Relaxed surfaces of BiInO3 (Pna21)

Miller indices refer to the conventional cell with roughly a = 6.1 Å, b = 5.7 Å, c = 8.4 Å. A slab's termination, or an adsorbate's site, needn't be the most stable one. Unless it was free, the lattice is the bulk crystal's, which may come from another functional.

A (100) slab with H2O added as an adsorbate (Bi8H2In8O25), relaxed in r2SCAN with the first 28 atoms held:
43
Lattice="5.6244 0 0 0 8.4378 0 0 0 25.8468" pbc="T T F"
O 4.021 1.776 6.131
O 3.783 5.889 6.187
Bi 3.065 8.435 6.666
O 0.686 4.003 6.852
In 0.028 2.057 7.317
In 5.514 5.972 7.317
Bi 2.793 4.381 7.372
O 4.964 8.076 7.555
O 1.794 1.182 8.185
O 1.817 6.187 8.178
O 4.491 5.386 9.087
O 4.745 1.912 9.246
Bi 5.538 8.375 9.828
O 2.111 3.887 9.882
In 2.754 1.871 10.067
In 2.763 6.026 10.203
O 3.411 8.098 10.361
Bi 5.607 4.195 10.64
O 0.894 6.105 11.241
O 1.091 1.209 11.351
O 3.903 5.428 11.995
O 3.707 1.886 12.105
Bi 2.795 8.414 12.707
O 0.599 3.879 12.985
In 5.575 1.807 13.144
In 5.566 6.09 13.28
Bi 2.726 4.156 13.519
O 4.923 8.106 13.465
O 1.924 6.128 14.098
O 1.694 1.178 14.301
O 4.621 1.948 15.127
O 4.601 5.418 15.146
O 2.148 3.869 15.814
Bi 5.599 0.129 15.882
In 2.821 6.279 16.021
In 2.718 1.774 16.151
O 3.495 8.19 16.472
Bi 0.232 4.288 16.643
O 0.884 1.584 17.221
O 1.172 6.052 17.202
H 5.029 1.904 17.885
O 4.059 2.142 18.062
H 3.742 1.535 18.74

A (100) slab with H2O added as an adsorbate (Bi8H2In8O25), relaxed in r2SCAN with the first 28 atoms held:
43
Lattice="5.6244 0 0 0 8.4378 0 0 0 25.8468" pbc="T T F"
O 4.021 1.776 6.131
O 3.783 5.889 6.187
Bi 3.065 8.435 6.666
O 0.686 4.003 6.852
In 0.028 2.057 7.317
In 5.514 5.972 7.317
Bi 2.793 4.381 7.372
O 4.964 8.076 7.555
O 1.794 1.182 8.185
O 1.817 6.187 8.178
O 4.491 5.386 9.087
O 4.745 1.912 9.246
Bi 5.538 8.375 9.828
O 2.111 3.887 9.882
In 2.754 1.871 10.067
In 2.763 6.026 10.203
O 3.411 8.098 10.361
Bi 5.607 4.195 10.64
O 0.894 6.105 11.241
O 1.091 1.209 11.351
O 3.903 5.428 11.995
O 3.707 1.886 12.105
Bi 2.795 8.414 12.707
O 0.599 3.879 12.985
In 5.575 1.807 13.144
In 5.566 6.09 13.28
Bi 2.726 4.156 13.519
O 4.923 8.106 13.465
O 1.932 6.126 14.122
O 1.703 1.214 14.219
O 4.658 2.001 15.219
O 4.654 5.412 15.201
O 2.147 3.855 15.759
Bi 5.571 0.146 16.042
In 2.703 1.755 15.985
In 2.857 6.224 16.038
O 3.445 8.214 16.422
Bi 0.271 4.111 16.704
O 1.006 1.745 17.178
O 1.347 5.839 17.366
H 0.688 7.05 18.211
O 0.126 7.855 18.432
H 0.735 0.135 18.656
